Relaxed structures from a DFT study of the solute Si on the (111) surface of Cu (Fm-3m); unreconstructed, with the B step (close-packed, with a triangular microfacet), on the vicinal (332) surface with terraces 11.7 Å wide, one Si per 7.6 Å of step

They can include metastable forms, forms that only their symmetry keeps from distorting, and reference structures, such as a clean host or a free molecule. Many lattices were held, and may come from another functional.

A slab (80 Cu and 1 Si atoms), relaxed in PBEsol with the first 39 atoms held:
81
Lattice="7.5721 0 0 0 11.8387 0 0 0 23.9" pbc="T T F"
Cu 1.262 7.534 5.503
Cu 3.786 7.534 5.503
Cu 6.31 7.534 5.503
Cu 0 9.686 5.884
Cu 2.524 9.686 5.884
Cu 5.048 9.686 5.884
Cu 1.262 0 6.264
Cu 3.786 0 6.264
Cu 6.31 0 6.264
Cu 0 2.152 6.645
Cu 2.524 2.152 6.645
Cu 5.048 2.152 6.645
Cu 1.262 4.305 7.025
Cu 3.786 4.305 7.025
Cu 6.31 4.305 7.025
Cu 0 6.457 7.406
Cu 2.524 6.457 7.406
Cu 5.048 6.457 7.406
Cu 1.262 8.61 7.786
Cu 3.786 8.61 7.786
Cu 6.31 8.61 7.786
Cu 0 10.762 8.167
Cu 2.524 10.762 8.167
Cu 5.048 10.762 8.167
Cu 1.262 1.076 8.547
Cu 3.786 1.076 8.547
Cu 6.31 1.076 8.547
Cu 0 3.229 8.928
Cu 2.524 3.229 8.928
Cu 5.048 3.229 8.928
Cu 1.262 5.381 9.308
Cu 3.786 5.381 9.308
Cu 6.31 5.381 9.308
Cu 0 7.534 9.689
Cu 2.524 7.534 9.689
Cu 5.048 7.534 9.689
Cu 1.262 9.686 10.069
Cu 3.786 9.686 10.069
Cu 6.31 9.686 10.069
Cu 0 0.011 10.424
Cu 2.525 0 10.44
Cu 5.047 0 10.44
Cu 1.265 2.156 10.809
Cu 3.786 2.154 10.814
Cu 6.307 2.156 10.809
Cu 0 4.313 11.187
Cu 2.524 4.317 11.188
Cu 5.048 4.317 11.188
Cu 3.786 6.449 11.589
Cu 1.26 6.458 11.596
Cu 6.312 6.458 11.596
Cu 0 8.607 11.954
Cu 2.528 8.594 11.961
Cu 5.044 8.594 11.961
Cu 3.786 10.749 12.338
Cu 1.253 10.755 12.312
Cu 6.319 10.755 12.312
Cu 0 1.084 12.688
Cu 2.519 1.068 12.698
Cu 5.053 1.068 12.698
Cu 1.265 3.25 13.051
Cu 3.786 3.248 13.052
Cu 6.307 3.25 13.051
Cu 0 5.448 13.509
Cu 2.519 5.455 13.512
Cu 5.053 5.455 13.512
Cu 1.247 7.59 13.897
Cu 3.786 7.569 13.871
Cu 6.325 7.59 13.897
Si 0 9.699 14.224
Cu 2.509 9.697 14.236
Cu 5.063 9.697 14.236
Cu 1.247 11.808 14.592
Cu 3.786 11.834 14.575
Cu 6.325 11.808 14.592
Cu 0 2.126 14.935
Cu 2.518 2.116 14.935
Cu 5.054 2.116 14.935
Cu 1.264 4.239 15.245
Cu 3.786 4.235 15.241
Cu 6.308 4.239 15.245

A slab (80 Cu and 1 Si atoms), relaxed in PBEsol with the first 39 atoms held:
81
Lattice="7.5721 0 0 0 11.8387 0 0 0 23.9" pbc="T T F"
Cu 1.262 7.534 5.503
Cu 3.786 7.534 5.503
Cu 6.31 7.534 5.503
Cu 0 9.686 5.884
Cu 2.524 9.686 5.884
Cu 5.048 9.686 5.884
Cu 1.262 0 6.264
Cu 3.786 0 6.264
Cu 6.31 0 6.264
Cu 0 2.152 6.645
Cu 2.524 2.152 6.645
Cu 5.048 2.152 6.645
Cu 1.262 4.305 7.025
Cu 3.786 4.305 7.025
Cu 6.31 4.305 7.025
Cu 0 6.457 7.406
Cu 2.524 6.457 7.406
Cu 5.048 6.457 7.406
Cu 1.262 8.61 7.786
Cu 3.786 8.61 7.786
Cu 6.31 8.61 7.786
Cu 0 10.762 8.167
Cu 2.524 10.762 8.167
Cu 5.048 10.762 8.167
Cu 1.262 1.076 8.547
Cu 3.786 1.076 8.547
Cu 6.31 1.076 8.547
Cu 0 3.229 8.928
Cu 2.524 3.229 8.928
Cu 5.048 3.229 8.928
Cu 1.262 5.381 9.308
Cu 3.786 5.381 9.308
Cu 6.31 5.381 9.308
Cu 0 7.534 9.689
Cu 2.524 7.534 9.689
Cu 5.048 7.534 9.689
Cu 1.262 9.686 10.069
Cu 3.786 9.686 10.069
Cu 6.31 9.686 10.069
Cu 0 11.833 10.437
Cu 2.524 11.835 10.439
Cu 5.048 11.835 10.439
Cu 1.26 2.153 10.806
Cu 3.786 2.15 10.813
Cu 6.312 2.153 10.806
Cu 0 4.328 11.216
Cu 2.532 4.313 11.183
Cu 5.04 4.313 11.183
Cu 1.259 6.455 11.586
Cu 3.786 6.459 11.587
Cu 6.313 6.455 11.586
Cu 0 8.615 11.955
Cu 2.521 8.598 11.963
Cu 5.051 8.598 11.963
Cu 1.266 10.756 12.329
Cu 3.786 10.751 12.328
Cu 6.306 10.756 12.329
Cu 0 1.069 12.695
Cu 2.525 1.075 12.697
Cu 5.047 1.075 12.697
Cu 1.261 3.235 13.044
Cu 6.311 3.235 13.044
Cu 3.786 3.247 13.058
Cu 2.521 5.447 13.506
Cu 5.051 5.447 13.506
Si 0 5.491 13.539
Cu 1.253 7.563 13.878
Cu 3.786 7.572 13.867
Cu 6.319 7.563 13.878
Cu 0 9.709 14.221
Cu 2.522 9.698 14.225
Cu 5.05 9.698 14.225
Cu 1.266 11.834 14.581
Cu 3.786 11.833 14.581
Cu 6.306 11.834 14.581
Cu 2.522 2.128 14.944
Cu 5.05 2.128 14.944
Cu 0 2.111 14.951
Cu 1.247 4.245 15.225
Cu 3.786 4.233 15.249
Cu 6.325 4.245 15.225

A slab (80 Cu and 1 Si atoms), relaxed in PBEsol with the first 39 atoms held:
81
Lattice="7.5721 0 0 0 11.8387 0 0 0 23.9" pbc="T T F"
Cu 1.262 7.534 5.503
Cu 3.786 7.534 5.503
Cu 6.31 7.534 5.503
Cu 0 9.686 5.884
Cu 2.524 9.686 5.884
Cu 5.048 9.686 5.884
Cu 1.262 0 6.264
Cu 3.786 0 6.264
Cu 6.31 0 6.264
Cu 0 2.152 6.645
Cu 2.524 2.152 6.645
Cu 5.048 2.152 6.645
Cu 1.262 4.305 7.025
Cu 3.786 4.305 7.025
Cu 6.31 4.305 7.025
Cu 0 6.457 7.406
Cu 2.524 6.457 7.406
Cu 5.048 6.457 7.406
Cu 1.262 8.61 7.786
Cu 3.786 8.61 7.786
Cu 6.31 8.61 7.786
Cu 0 10.762 8.167
Cu 2.524 10.762 8.167
Cu 5.048 10.762 8.167
Cu 1.262 1.076 8.547
Cu 3.786 1.076 8.547
Cu 6.31 1.076 8.547
Cu 0 3.229 8.928
Cu 2.524 3.229 8.928
Cu 5.048 3.229 8.928
Cu 1.262 5.381 9.308
Cu 3.786 5.381 9.308
Cu 6.31 5.381 9.308
Cu 0 7.534 9.689
Cu 2.524 7.534 9.689
Cu 5.048 7.534 9.689
Cu 1.262 9.686 10.069
Cu 3.786 9.686 10.069
Cu 6.31 9.686 10.069
Cu 2.525 -0.001 10.439
Cu 7.571 -0.001 10.439
Cu 5.048 11.837 10.439
Cu 1.262 2.145 10.787
Cu 3.786 2.158 10.815
Cu 6.31 2.158 10.815
Cu 2.529 4.323 11.179
Cu 5.048 4.321 11.19
Cu 7.567 4.323 11.179
Cu 3.786 6.449 11.6
Cu 6.31 6.449 11.6
Cu 1.262 6.455 11.583
Cu 2.526 8.596 11.96
Cu 5.048 8.595 11.959
Cu 7.57 8.596 11.96
Cu 1.262 10.752 12.327
Cu 3.788 10.753 12.329
Cu 6.308 10.753 12.329
Cu 2.525 1.076 12.7
Cu 5.048 1.079 12.704
Cu 7.571 1.076 12.7
Cu 1.262 3.236 12.993
Cu 3.79 3.256 13.056
Cu 6.306 3.256 13.056
Cu 0.019 5.442 13.529
Cu 2.505 5.442 13.529
Cu 5.048 5.434 13.539
Cu 1.262 7.593 13.864
Cu 3.787 7.565 13.869
Cu 6.31 7.565 13.869
Cu 2.529 9.711 14.225
Cu 5.048 9.703 14.223
Cu 7.567 9.711 14.225
Cu 3.79 0.005 14.586
Cu 6.306 0.005 14.586
Cu 1.262 11.83 14.584
Cu 0.007 2.124 14.946
Cu 2.517 2.124 14.946
Cu 5.048 2.149 14.945
Si 1.262 4.167 15.199
Cu 3.737 4.246 15.283
Cu 6.359 4.246 15.283

A slab (81 Cu and 1 Si atoms), relaxed in PBEsol with the first 39 atoms held:
82
Lattice="7.5721 0 0 0 11.8387 0 0 0 23.9" pbc="T T F"
Cu 1.262 7.534 5.503
Cu 3.786 7.534 5.503
Cu 6.31 7.534 5.503
Cu 0 9.686 5.884
Cu 2.524 9.686 5.884
Cu 5.048 9.686 5.884
Cu 1.262 0 6.264
Cu 3.786 0 6.264
Cu 6.31 0 6.264
Cu 0 2.152 6.645
Cu 2.524 2.152 6.645
Cu 5.048 2.152 6.645
Cu 1.262 4.305 7.025
Cu 3.786 4.305 7.025
Cu 6.31 4.305 7.025
Cu 0 6.457 7.406
Cu 2.524 6.457 7.406
Cu 5.048 6.457 7.406
Cu 1.262 8.61 7.786
Cu 3.786 8.61 7.786
Cu 6.31 8.61 7.786
Cu 0 10.762 8.167
Cu 2.524 10.762 8.167
Cu 5.048 10.762 8.167
Cu 1.262 1.076 8.547
Cu 3.786 1.076 8.547
Cu 6.31 1.076 8.547
Cu 0 3.229 8.928
Cu 2.524 3.229 8.928
Cu 5.048 3.229 8.928
Cu 1.262 5.381 9.308
Cu 3.786 5.381 9.308
Cu 6.31 5.381 9.308
Cu 0 7.534 9.689
Cu 2.524 7.534 9.689
Cu 5.048 7.534 9.689
Cu 1.262 9.686 10.069
Cu 3.786 9.686 10.069
Cu 6.31 9.686 10.069
Cu 0 11.837 10.443
Cu 2.524 11.835 10.441
Cu 5.048 11.837 10.443
Cu 1.26 2.151 10.812
Cu 3.788 2.151 10.812
Cu 6.31 2.158 10.817
Cu 0 4.317 11.196
Cu 2.524 4.291 11.155
Cu 5.048 4.317 11.196
Cu 1.252 6.469 11.565
Cu 3.796 6.469 11.565
Cu 6.31 6.46 11.594
Cu 0.006 8.596 11.98
Cu 2.524 8.594 11.967
Cu 5.042 8.596 11.98
Cu 1.263 10.749 12.336
Cu 3.785 10.749 12.336
Cu 6.31 10.755 12.331
Cu 2.524 1.069 12.702
Cu 5.051 1.074 12.701
Cu 7.569 1.074 12.701
Cu 1.257 3.234 13.067
Cu 3.791 3.234 13.067
Cu 6.31 3.256 13.072
Cu 2.524 5.378 13.342
Cu 5.051 5.45 13.514
Cu 7.57 5.45 13.514
Cu 1.261 7.569 13.946
Cu 3.787 7.569 13.946
Cu 6.31 7.585 13.884
Cu -0.001 9.719 14.23
Cu 2.524 9.721 14.24
Cu 5.049 9.719 14.23
Cu 1.26 0.015 14.594
Cu 3.788 0.015 14.594
Cu 6.31 0.011 14.596
Cu 0.005 2.148 14.951
Cu 2.524 2.144 14.951
Cu 5.043 2.148 14.951
Cu 6.31 4.25 15.27
Cu 1.267 4.289 15.299
Cu 3.782 4.289 15.299
Si 2.524 6.284 15.49

A slab (81 Cu and 1 Si atoms), relaxed in PBEsol with the first 39 atoms held:
82
Lattice="7.5721 0 0 0 11.8387 0 0 0 23.9" pbc="T T F"
Cu 1.262 7.534 5.503
Cu 3.786 7.534 5.503
Cu 6.31 7.534 5.503
Cu 0 9.686 5.884
Cu 2.524 9.686 5.884
Cu 5.048 9.686 5.884
Cu 1.262 0 6.264
Cu 3.786 0 6.264
Cu 6.31 0 6.264
Cu 0 2.152 6.645
Cu 2.524 2.152 6.645
Cu 5.048 2.152 6.645
Cu 1.262 4.305 7.025
Cu 3.786 4.305 7.025
Cu 6.31 4.305 7.025
Cu 0 6.457 7.406
Cu 2.524 6.457 7.406
Cu 5.048 6.457 7.406
Cu 1.262 8.61 7.786
Cu 3.786 8.61 7.786
Cu 6.31 8.61 7.786
Cu 0 10.762 8.167
Cu 2.524 10.762 8.167
Cu 5.048 10.762 8.167
Cu 1.262 1.076 8.547
Cu 3.786 1.076 8.547
Cu 6.31 1.076 8.547
Cu 0 3.229 8.928
Cu 2.524 3.229 8.928
Cu 5.048 3.229 8.928
Cu 1.262 5.381 9.308
Cu 3.786 5.381 9.308
Cu 6.31 5.381 9.308
Cu 0 7.534 9.689
Cu 2.524 7.534 9.689
Cu 5.048 7.534 9.689
Cu 1.262 9.686 10.069
Cu 3.786 9.686 10.069
Cu 6.31 9.686 10.069
Cu 2.526 0.004 10.436
Cu 5.048 0.01 10.427
Cu 7.57 0.004 10.436
Cu 1.262 2.155 10.811
Cu 3.788 2.157 10.813
Cu 6.308 2.157 10.813
Cu 0.001 4.316 11.188
Cu 2.523 4.316 11.188
Cu 5.048 4.311 11.187
Cu 1.262 6.462 11.597
Cu 3.787 6.454 11.582
Cu 6.31 6.454 11.582
Cu -0.001 8.595 11.955
Cu 2.525 8.595 11.955
Cu 5.048 8.604 11.964
Cu 1.262 10.758 12.317
Cu 3.795 10.769 12.31
Cu 6.301 10.769 12.31
Cu 0.003 1.076 12.704
Cu 2.521 1.076 12.704
Cu 5.048 1.073 12.716
Cu 1.262 3.247 13.056
Cu 3.785 3.25 13.055
Cu 6.311 3.25 13.055
Cu 5.048 5.436 13.495
Cu 0.005 5.453 13.502
Cu 2.519 5.453 13.502
Cu 3.795 7.548 13.872
Cu 6.301 7.548 13.872
Cu 1.262 7.594 13.947
Cu 2.6 9.689 14.195
Cu 5.048 9.703 14.216
Cu 7.497 9.689 14.195
Cu 1.262 0.028 14.64
Cu 3.784 0.002 14.618
Cu 6.312 0.002 14.618
Cu 5.048 2.141 14.949
Cu 2.525 2.151 14.947
Cu 7.571 2.151 14.947
Cu 1.262 4.266 15.25
Cu 3.788 4.262 15.247
Cu 6.309 4.262 15.247
Si 1.262 9.974 15.988

A slab (81 Cu and 1 Si atoms), relaxed in PBEsol with the first 39 atoms held:
82
Lattice="7.5721 0 0 0 11.8387 0 0 0 23.9" pbc="T T F"
Cu 1.262 7.534 5.503
Cu 3.786 7.534 5.503
Cu 6.31 7.534 5.503
Cu 0 9.686 5.884
Cu 2.524 9.686 5.884
Cu 5.048 9.686 5.884
Cu 1.262 0 6.264
Cu 3.786 0 6.264
Cu 6.31 0 6.264
Cu 0 2.152 6.645
Cu 2.524 2.152 6.645
Cu 5.048 2.152 6.645
Cu 1.262 4.305 7.025
Cu 3.786 4.305 7.025
Cu 6.31 4.305 7.025
Cu 0 6.457 7.406
Cu 2.524 6.457 7.406
Cu 5.048 6.457 7.406
Cu 1.262 8.61 7.786
Cu 3.786 8.61 7.786
Cu 6.31 8.61 7.786
Cu 0 10.762 8.167
Cu 2.524 10.762 8.167
Cu 5.048 10.762 8.167
Cu 1.262 1.076 8.547
Cu 3.786 1.076 8.547
Cu 6.31 1.076 8.547
Cu 0 3.229 8.928
Cu 2.524 3.229 8.928
Cu 5.048 3.229 8.928
Cu 1.262 5.381 9.308
Cu 3.786 5.381 9.308
Cu 6.31 5.381 9.308
Cu 0 7.534 9.689
Cu 2.524 7.534 9.689
Cu 5.048 7.534 9.689
Cu 1.262 9.686 10.069
Cu 3.786 9.686 10.069
Cu 6.31 9.686 10.069
Cu 0 0 10.429
Cu 2.523 11.836 10.44
Cu 5.049 11.836 10.44
Cu 1.263 2.155 10.811
Cu 3.786 2.165 10.795
Cu 6.309 2.155 10.811
Cu 0 4.315 11.19
Cu 2.523 4.316 11.19
Cu 5.049 4.316 11.19
Cu 1.263 6.45 11.585
Cu 6.309 6.45 11.585
Cu 3.786 6.459 11.582
Cu 0 8.587 11.948
Cu 2.521 8.602 11.972
Cu 5.051 8.602 11.972
Cu 3.786 10.748 12.348
Cu 1.258 10.757 12.328
Cu 6.314 10.757 12.328
Cu 0 1.067 12.697
Cu 2.534 1.085 12.68
Cu 5.038 1.085 12.68
Cu 1.258 3.235 13.061
Cu 6.314 3.235 13.061
Cu 3.786 3.253 13.053
Cu 0 5.429 13.503
Cu 2.526 5.439 13.503
Cu 5.047 5.439 13.503
Cu 1.265 7.54 13.872
Cu 6.307 7.54 13.872
Cu 3.786 7.569 13.872
Cu 0 9.639 14.209
Cu 2.514 9.697 14.263
Cu 5.058 9.697 14.263
Cu 1.321 0.03 14.59
Cu 3.786 0.01 14.587
Cu 6.251 0.03 14.59
Cu 2.536 2.149 14.944
Cu 5.036 2.149 14.944
Cu 0 2.106 14.995
Cu 1.26 4.242 15.249
Cu 6.312 4.242 15.249
Cu 3.786 4.262 15.254
Si 0 10.85 16.137
